Relaxed crystal structures

PdGa4 (Im-3m), relaxed in r2SCAN:
{"group": "Im-3m", "cell": {"a": 5.788}, "sites": [["Pd", "2a", 0, 0, 0], ["Ga", "8c", 0.25, 0.25, 0.25]]}

LaPdGa3 (I4mm), relaxed in r2SCAN:
{"group": "I4mm", "cell": {"a": 4.349, "c": 10.592}, "sites": [["La", "2a", 0, 0, 0], ["Pd", "2a", 0, 0, 0.64], ["Ga", "2a", 0, 0, 0.4055], ["Ga", "4b", 0, 0.5, 0.2574]]}

ThIrGa3 (I4mm), relaxed in r2SCAN:
{"group": "I4mm", "cell": {"a": 4.298, "c": 10.44}, "sites": [["Th", "2a", 0, 0, 0], ["Ir", "2a", 0, 0, 0.6433], ["Ga", "2a", 0, 0, 0.4133], ["Ga", "4b", 0, 0.5, 0.2605]]}

LaIrGa2Ge (I4mm), relaxed in r2SCAN:
{"group": "I4mm", "cell": {"a": 4.348, "c": 10.621}, "sites": [["La", "2a", 0, 0, 0], ["Ir", "2a", 0, 0, 0.6545], ["Ge", "2a", 0, 0, 0.4279], ["Ga", "4b", 0, 0.5, 0.2628]]}

LaRuGaGe2 (Imm2), relaxed in r2SCAN:
{"group": "Imm2", "cell": {"a": 4.523, "b": 4.267, "c": 10.428}, "sites": [["La", "2a", 0, 0, 0], ["Ru", "2a", 0, 0, 0.6597], ["Ge", "2a", 0, 0, 0.4325], ["Ga", "2b", 0, 0.5, 0.2582], ["Ge", "2b", 0, 0.5, 0.7656]]}

LaIrGa2Si (I4mm), relaxed in r2SCAN:
{"group": "I4mm", "cell": {"a": 4.325, "c": 10.42}, "sites": [["La", "2a", 0, 0, 0], ["Ir", "2a", 0, 0, 0.6464], ["Si", "2a", 0, 0, 0.4249], ["Ga", "4b", 0, 0.5, 0.2629]]}

LaCoGa2Ge (I4mm), relaxed in r2SCAN:
{"group": "I4mm", "cell": {"a": 4.27, "c": 10.308}, "sites": [["La", "2a", 0, 0, 0], ["Co", "2a", 0, 0, 0.6534], ["Ge", "2a", 0, 0, 0.4323], ["Ga", "4b", 0, 0.5, 0.2523]]}

ThCoGa3 (I4mm), relaxed in LDA:
{"group": "I4mm", "cell": {"a": 4.174, "c": 9.872}, "sites": [["Th", "2a", 0, 0, 0], ["Co", "2a", 0, 0, 0.6413], ["Ga", "2a", 0, 0, 0.4129], ["Ga", "4b", 0, 0.5, 0.2478]]}

La2CoCuGa6 (P4mm), relaxed in r2SCAN:
{"group": "P4mm", "cell": {"a": 4.254, "c": 10.503}, "sites": [["La", "1a", 0, 0, 0], ["La", "1b", 0.5, 0.5, 0.5049], ["Co", "1a", 0, 0, 0.6337], ["Cu", "1b", 0.5, 0.5, 0.1306], ["Ga", "1a", 0, 0, 0.4038], ["Ga", "1b", 0.5, 0.5, 0.9009], ["Ga", "2c", 0.5, 0, 0.7483], ["Ga", "2c", 0.5, 0, 0.2486]]}
